Relaxed structures from a DFT study of the aqueous equilibrium [Y(H2O)8]³⁺ + NH2OH ⇌ [Y(NH2OH)(H2O)7]³⁺ + H2O; ligand, in any protonation state: hydroxylamine

They can include metastable forms and fragments. Learned potentials proposed many of the starting structures.

A dissolved species (17 H, 1 N, 8 O and 1 Y atoms, charge +3, singlet), relaxed in B3LYP-D4 in a continuum of water:
27
pbc="F F F"
Y 0.018 -0.02 -0.319
N 0.768 1.153 2.622
O 1.268 0.772 1.391
H -0.089 0.611 2.844
H 0.525 2.156 2.64
O -1.394 1.876 0.152
O 0.143 -0.743 -2.638
O 0.811 1.861 -1.597
O 2.351 -0.479 -0.755
O -2.195 -0.611 -1.073
O 0.242 -2.386 -0.001
O -1.239 -0.593 1.728
H 1.463 0.988 3.366
H -1.053 2.618 0.676
H -2.294 1.712 0.479
H 0.846 -0.369 -3.193
H 0.168 -1.701 -2.795
H 0.52 2.76 -1.376
H 1.767 1.918 -1.751
H 2.588 -1.217 -1.338
H 2.927 -0.555 0.023
H -2.816 -1.024 -0.452
H -2.296 -1.09 -1.911
H -0.552 -2.944 -0.015
H 0.906 -2.856 -0.53
H -2.17 -0.322 1.786
H -1.212 -1.513 2.036

A dissolved species (19 H, 1 N, 9 O and 1 Y atoms, charge +3, singlet), relaxed in B3LYP-D4 in a continuum of water:
30
pbc="F F F"
Y 0.061 0.177 0.112
N -0.905 -2.893 -0.258
O -0.565 -1.951 0.694
H -0.1 -3.101 -0.872
H -1.219 -3.768 0.186
O -1.607 -0.484 -1.574
O 1.045 -1.357 -1.589
O 2.369 -0.357 0.691
O 0.361 -0.347 2.535
O 1.428 1.437 -1.495
O -2.111 0.561 1.156
O 0.697 2.143 1.406
O -1.045 2.27 -0.73
H -1.659 -2.54 -0.871
H -2.448 -0.008 -1.487
H -1.365 -0.408 -2.511
H 1.995 -1.519 -1.474
H 0.926 -1.163 -2.532
H 3.074 0.19 0.31
H 2.504 -0.339 1.652
H -0.071 0.259 3.157
H -0.039 -1.218 2.696
H 1.708 2.326 -1.225
H 2.226 1.007 -1.843
H -2.203 1.361 1.699
H -2.395 -0.17 1.727
H 1.561 2.148 1.847
H 0.643 2.977 0.913
H -0.852 2.478 -1.658
H -2.012 2.289 -0.662

A dissolved species (15 H, 1 N, 7 O and 1 Y atoms, charge +3, singlet), relaxed in B3LYP-D4 in a continuum of water:
24
pbc="F F F"
Y 0.224 0.348 0.019
N -2.655 -1.113 -0.196
O -1.978 0.091 -0.222
H -3.426 -1.114 -0.882
H -2.012 -1.896 -0.422
O -0.242 -0.688 2.106
O 1.284 1.963 1.407
O 0.975 0.413 -2.218
O -0.588 2.48 -0.629
O 0.014 -1.982 -0.606
O 2.398 -0.536 0.433
H 2.702 -1.313 -0.062
H 0.785 2.732 1.728
H 0.473 0.906 -2.888
H 0.025 3.205 -0.835
H 0.448 -0.746 2.786
H 0.384 -2.652 -0.009
H 0.289 -2.24 -1.501
H -3.066 -1.294 0.734
H 1.841 1.675 2.147
H 1.325 -0.375 -2.665
H -1.299 2.532 -1.289
H -1.062 -0.461 2.575
H 3.16 0.065 0.488

A dissolved species (17 H, 1 N, 8 O and 1 Y atoms, charge +3, singlet), relaxed in B3LYP-D4 in a continuum of water:
27
pbc="F F F"
Y 0.262 0.192 0.143
N -1.951 -0.677 -2.069
O -0.624 -0.35 -1.864
H -2.047 -1.348 -2.846
H -2.515 0.155 -2.305
O 1.282 -1.867 0.816
O -1.637 -1.31 0.638
O 0.763 2.36 -0.782
O 2.052 -0.191 -1.455
O 2.296 0.991 1.206
O -1.677 1.603 0.388
O -0.101 0.328 2.523
H -2.351 -1.106 -1.212
H 1.649 -2.458 0.139
H 0.848 -2.441 1.467
H -1.422 -2.232 0.853
H -2.289 -1.031 1.301
H 0.046 2.931 -1.102
H 1.441 2.371 -1.476
H 2.911 -0.495 -1.123
H 1.837 -0.766 -2.207
H 2.895 0.321 1.574
H 2.862 1.608 0.716
H -2.377 1.343 1.008
H -2.132 1.922 -0.407
H 0.661 0.457 3.11
H -0.682 -0.308 2.969

A dissolved species (19 H, 1 N, 9 O and 1 Y atoms, charge +3, singlet), relaxed in B3LYP-D4 in a continuum of water:
30
pbc="F F F"
Y 0.043 0.186 0.113
N -0.863 -2.912 -0.241
O -0.564 -1.946 0.7
H -0.197 -2.854 -1.034
H -0.808 -3.854 0.172
O -1.6 -0.452 -1.592
O 1.017 -1.362 -1.601
O 2.345 -0.384 0.688
O 0.335 -0.328 2.539
O 1.419 1.433 -1.494
O -2.135 0.554 1.142
O 0.723 2.143 1.401
O -1.049 2.292 -0.709
H -1.812 -2.785 -0.627
H -2.442 0.024 -1.51
H -1.347 -0.364 -2.524
H 1.957 -1.563 -1.464
H 0.93 -1.144 -2.543
H 3.057 0.147 0.297
H 2.487 -0.357 1.648
H -0.103 0.278 3.158
H -0.064 -1.2 2.697
H 1.714 2.315 -1.218
H 2.207 0.994 -1.851
H -2.255 1.368 1.657
H -2.411 -0.166 1.732
H 1.586 2.131 1.844
H 0.681 2.983 0.917
H -0.83 2.514 -1.628
H -2.018 2.309 -0.669

A dissolved species with 12 outer waters (41 H, 1 N, 20 O and 1 Y atoms, charge +3, singlet), relaxed in B3LYP-D4 in a continuum of water:
63
pbc="F F F"
Y -0.129 -0.023 0.01
N -0.054 1.649 2.852
O 0.836 1.11 1.93
H -0.868 1.004 2.929
H -0.39 2.576 2.547
O -1.517 1.892 0.237
O 0.132 -0.682 -2.277
O 1.035 1.752 -1.203
O 2.19 -0.541 0.182
O -2.304 -0.642 -0.826
O -0.017 -2.452 0.194
O -1.398 -0.548 2.037
H 0.392 1.754 3.775
H -1.114 2.79 0.306
H -2.394 1.956 0.677
H 0.928 -0.369 -2.757
H -0.046 -1.592 -2.61
H 0.464 2.405 -1.685
H 1.565 2.3 -0.575
H 2.737 -0.982 -0.51
H 2.477 -0.879 1.055
H -3.017 -0.554 -0.153
H -2.351 -1.587 -1.104
H -0.83 -2.878 -0.162
H 0.724 -2.879 -0.303
H -2.368 -0.683 1.932
H -1.018 -1.332 2.507
O 0.064 -2.657 2.976
H 0.103 -2.825 2.01
H 0.879 -2.132 3.14
O -3.971 2.258 1.497
H -4.606 2.799 1.002
H -3.92 2.665 2.377
O -2.158 -3.328 -1.305
H -1.585 -3.495 -2.091
H -2.832 -4.022 -1.283
O -0.39 3.778 -2.33
H -0.479 4.182 -1.439
H -1.295 3.554 -2.596
O -0.295 4.344 0.391
H -0.595 5.05 0.982
H 0.628 4.127 0.655
O -0.173 -3.293 -3.123
H 0.625 -3.596 -2.623
H -0.044 -3.558 -4.045
O 3.593 -1.612 -1.901
H 4.561 -1.62 -1.865
H 3.337 -0.868 -2.499
O 1.873 -3.665 -1.385
H 2.314 -4.49 -1.135
H 2.586 -3.021 -1.61
O 2.127 3.15 0.858
H 3.039 3.328 1.131
H 1.8 2.371 1.389
O 2.263 -0.939 2.935
H 2.962 -0.696 3.56
H 1.775 -0.102 2.718
O 2.474 0.501 -3.174
H 2.13 1.14 -2.506
H 2.596 0.993 -3.999
O -4.014 -0.453 1.32
H -4.831 -0.938 1.508
H -4.204 0.505 1.454

A dissolved species with 12 outer waters (43 H, 1 N, 21 O and 1 Y atoms, charge +3, singlet), relaxed in B3LYP-D4 in a continuum of water:
66
pbc="F F F"
Y -0.378 0.262 0.461
N -1.07 -2.974 0.117
O -0.845 -2.011 1.097
H -0.174 -3.446 -0.123
H -1.74 -3.681 0.45
O -1.844 -0.713 -1.281
O 0.845 -1.156 -1.064
O 1.985 0.041 1.201
O -0.156 0.005 2.92
O 1.006 1.734 -0.931
O -2.637 0.463 1.446
O -0.053 2.411 1.674
O -1.674 2.114 -0.635
H -1.464 -2.503 -0.722
H -2.753 -0.346 -1.286
H -1.487 -0.582 -2.193
H 1.293 -1.993 -0.805
H 1.273 -0.846 -1.886
H 2.615 0.157 0.458
H 2.223 0.722 1.871
H -0.927 0.321 3.415
H 0.035 -0.894 3.271
H 0.662 2.062 -1.781
H 1.93 1.444 -1.089
H -2.688 1.239 2.062
H -2.885 -0.329 1.985
H 0.778 2.408 2.208
H 0.049 3.129 1.03
H -1.362 2.307 -1.546
H -2.618 1.89 -0.746
O -2.398 2.586 3.111
H -2.906 3.386 2.907
H -1.522 2.714 2.681
O 0.369 -2.666 3.375
H -0.159 -3.223 3.966
H -0.113 -2.637 2.506
O -4.158 0.732 -0.763
H -3.893 0.604 0.178
H -5.125 0.747 -0.789
O 3.485 0.54 -1.121
H 4.319 1.015 -1.255
H 3.275 0.104 -1.972
O 2.053 -0.359 -3.444
H 2.138 0.555 -3.828
H 2.495 -0.961 -4.062
O 2.319 2.099 3.018
H 2.28 1.888 3.964
H 3.036 2.746 2.925
O -0.773 -0.226 -3.764
H 0.191 -0.42 -3.775
H -1.141 -0.633 -4.563
O 1.703 -3.558 -0.141
H 2.196 -3.284 0.679
H 2.281 -4.163 -0.628
O -0.538 2.418 -3.202
H -0.775 1.524 -3.553
H -1.041 3.067 -3.718
O 2.046 2.186 -4.348
H 2.681 2.755 -3.885
H 1.17 2.426 -3.974
O -2.992 -1.896 2.743
H -2.205 -2.074 2.167
H -3.711 -2.427 2.369
O 2.805 -2.504 2.093
H 2.597 -1.583 1.817
H 2.071 -2.714 2.71
